Relaxed structures from a DFT study of perovskite BaTiO3 with 1 Ga for Ti and 1 F for O in 8 formula units; lowest arrangement found, stress-free

They can include metastable forms, forms that only their symmetry keeps from distorting, and reference structures, such as a clean host or a free molecule. Many lattices were held, and may come from another functional. Learned potentials proposed many of the starting structures, and made any amorphous part.

A crystal, started in the perovskite structure (Ba8GaTi7O23F), loosely relaxed in PBEsol with the lattice free:
{"group": "Cm", "cell": {"a": 11.197, "b": 11.191, "c": 8.108, "beta": 90.08}, "sites": [["Ba", "2a", 0.4933, 0, 0.501], ["Ba", "2a", 0.4954, 0.5, 0.0073], ["Ba", "2a", 0.4956, 0, 0.006], ["Ba", "2a", 0.497, 0.5, 0.5021], ["Ba", "4b", 0.245, 0.25, 0.0068], ["Ba", "4b", 0.2453, 0.2482, 0.5015], ["F", "2a", 0.2479, 0.5, 0.996], ["Ga", "2a", 0.2463, 0.5, 0.2655], ["O", "2a", 0.2475, 0.5, 0.5061], ["O", "2a", 0.2477, 0, 0.4905], ["O", "2a", 0.2479, 0, 0.991], ["O", "4b", 0.1213, 0.3738, 0.2475], ["O", "4b", 0.1236, 0.1237, 0.2459], ["O", "4b", 0.1251, 0.1243, 0.7461], ["O", "4b", 0.1262, 0.3766, 0.7509], ["O", "4b", 0.3727, 0.1253, 0.2461], ["O", "4b", 0.3732, 0.3743, 0.2476], ["O", "4b", 0.3741, 0.3754, 0.7511], ["O", "4b", 0.3751, 0.1258, 0.746], ["O", "4b", 0.4975, 0.2503, 0.4927], ["O", "4b", 0.4976, 0.2502, 0.9906], ["Ti", "2a", 0.2407, 0.5, 0.731], ["Ti", "2a", 0.2409, 0, 0.7626], ["Ti", "2a", 0.2426, 0, 0.2615], ["Ti", "4b", 0.4904, 0.2505, 0.7634], ["Ti", "4b", 0.4943, 0.248, 0.2634]]}

A crystal, started in the perovskite structure (8 Ba, 1 F, 1 Ga, 23 O and 7 Ti atoms), loosely relaxed in PBEsol with the lattice free:
40
Lattice="7.9128 0.0004 0.0031 0.0004 8.0767 -0.0013 0.0031 -0.0012 7.9408" pbc="T T T"
O 2.01 2.035 0.027
Ba 3.97 4.066 0.004
Ba 7.894 4.067 0.004
O 1.996 6.102 0.026
O 5.952 6.081 0.042
O 5.965 2.035 0.05
Ti 1.945 1.954 1.924
Ti 5.901 1.95 1.932
Ti 5.912 5.999 1.942
O 2 0.101 1.997
O 5.957 0.08 2.007
O 0.045 2.077 2.014
O 4.001 2.076 2.016
O 2 4.12 1.995
O 5.956 4.123 2.004
Ti 1.953 5.99 1.984
O 0.024 6.115 1.997
O 3.997 6.115 1.999
Ba 3.971 4.081 3.945
Ba 7.895 4.08 3.95
Ba 0.007 0.002 3.959
Ba 3.957 0 3.957
O 2.012 2.035 4.03
O 5.966 2.034 4.02
O 1.997 6.104 3.962
O 5.953 6.081 3.998
Ti 5.894 2.114 5.902
Ti 1.946 2.19 5.903
Ti 5.945 6.174 5.909
F 2.002 0.034 5.972
O 0.062 1.997 5.987
O 3.982 1.996 5.988
O 1.997 4.007 5.968
O 5.952 3.978 5.977
Ga 1.989 5.958 5.956
O 3.99 6.067 5.97
O 7.913 6.068 5.972
O 5.953 8.048 5.975
Ba 3.962 8.061 7.934
Ba 7.914 8.063 7.933

A crystal, started in the perovskite structure (Ba8GaTi7O23F), relaxed in PBEsol with the lattice free:
{"group": "Cm", "cell": {"a": 11.191, "b": 11.184, "c": 8.121, "beta": 90.16}, "sites": [["Ba", "2a", 0.001, 0.5, 0.9972], ["Ba", "2a", 0.0013, 0, 0.9978], ["Ba", "2a", 0.0039, 0.5, 0.4926], ["Ba", "2a", 0.4999, 0.5, 0.4925], ["Ba", "4b", 0.2514, 0.2499, 0.9976], ["Ba", "4b", 0.2521, 0.252, 0.4925], ["F", "2a", 0.2492, 0, 0.9992], ["Ga", "2a", 0.2507, 0, 0.2643], ["O", "2a", 0.2492, 0.5, 0.0086], ["O", "2a", 0.2495, 0.5, 0.5102], ["O", "2a", 0.2498, 0, 0.5065], ["O", "4b", 0.122, 0.3742, 0.7547], ["O", "4b", 0.1232, 0.1244, 0.7546], ["O", "4b", 0.1238, 0.1259, 0.2508], ["O", "4b", 0.1247, 0.3749, 0.2534], ["O", "4b", 0.3709, 0.1234, 0.7543], ["O", "4b", 0.3721, 0.3757, 0.7548], ["O", "4b", 0.3737, 0.3762, 0.2534], ["O", "4b", 0.376, 0.1262, 0.2506], ["O", "4b", 0.4995, 0.2502, 0.0074], ["O", "4b", 0.4996, 0.2503, 0.5112], ["Ti", "2a", 0.2535, 0.5, 0.2361], ["Ti", "2a", 0.2558, 0, 0.7298], ["Ti", "2a", 0.256, 0.5, 0.7384], ["Ti", "4b", 0.0023, 0.2516, 0.2353], ["Ti", "4b", 0.0064, 0.2496, 0.7378]]}

A crystal, started in the perovskite structure (Ba8GaTi7O23F), relaxed in r2SCAN+rVV10 with the lattice free:
{"group": "Cm", "cell": {"a": 11.226, "b": 11.219, "c": 8.151, "beta": 90.17}, "sites": [["Ba", "2a", 0.0001, 0, 0.4927], ["Ba", "2a", 0.0005, 0.5, 0.9975], ["Ba", "2a", 0.0018, 0, 0.9982], ["Ba", "2a", 0.0037, 0.5, 0.4928], ["Ba", "4b", 0.2514, 0.2494, 0.998], ["Ba", "4b", 0.2521, 0.2518, 0.4927], ["F", "2a", 0.2493, 0, 0.9995], ["Ga", "2a", 0.2509, 0, 0.2643], ["O", "2a", 0.2491, 0.5, 0.0093], ["O", "2a", 0.2494, 0.5, 0.5111], ["O", "2a", 0.2499, 0, 0.5062], ["O", "4b", 0.1217, 0.3738, 0.7545], ["O", "4b", 0.1231, 0.1245, 0.7541], ["O", "4b", 0.1241, 0.1256, 0.2506], ["O", "4b", 0.1243, 0.3746, 0.253], ["O", "4b", 0.3706, 0.1231, 0.7538], ["O", "4b", 0.3719, 0.3759, 0.7547], ["O", "4b", 0.3733, 0.3764, 0.253], ["O", "4b", 0.3757, 0.126, 0.2505], ["O", "4b", 0.4995, 0.2502, 0.0083], ["O", "4b", 0.4996, 0.2504, 0.5118], ["Ti", "2a", 0.2542, 0.5, 0.2355], ["Ti", "2a", 0.2561, 0, 0.7292], ["Ti", "2a", 0.2566, 0.5, 0.7382], ["Ti", "4b", 0.0027, 0.2519, 0.235], ["Ti", "4b", 0.0068, 0.2496, 0.7374]]}

A crystal, started in the perovskite structure (Ba8GaTi7O23F), relaxed in LDA with the lattice free:
{"group": "Cm", "cell": {"a": 11.091, "b": 11.089, "c": 8.006, "beta": 90.05}, "sites": [["Ba", "2a", 0.0006, 0.5, 0.9981], ["Ba", "2a", 0.0007, 0, 0.9984], ["Ba", "2a", 0.0028, 0.5, 0.4938], ["Ba", "2a", 0.4992, 0.5, 0.4938], ["Ba", "4b", 0.2508, 0.2499, 0.9982], ["Ba", "4b", 0.2511, 0.2518, 0.4938], ["F", "2a", 0.2499, 0, 0.9993], ["Ga", "2a", 0.2505, 0, 0.2635], ["O", "2a", 0.2499, 0.5, 0.0065], ["O", "2a", 0.25, 0.5, 0.5077], ["O", "2a", 0.2501, 0, 0.5059], ["O", "4b", 0, 0.2499, 0.0052], ["O", "4b", 0, 0.2499, 0.5089], ["O", "4b", 0.1239, 0.3747, 0.7538], ["O", "4b", 0.1244, 0.1259, 0.25], ["O", "4b", 0.1251, 0.124, 0.7544], ["O", "4b", 0.1256, 0.3753, 0.253], ["O", "4b", 0.3729, 0.1238, 0.7543], ["O", "4b", 0.3739, 0.3753, 0.7539], ["O", "4b", 0.3747, 0.3756, 0.253], ["O", "4b", 0.3762, 0.126, 0.25], ["Ti", "2a", 0.2512, 0.5, 0.2386], ["Ti", "2a", 0.2526, 0, 0.7309], ["Ti", "2a", 0.253, 0.5, 0.7403], ["Ti", "4b", 0.0009, 0.2504, 0.2377], ["Ti", "4b", 0.003, 0.25, 0.7401]]}
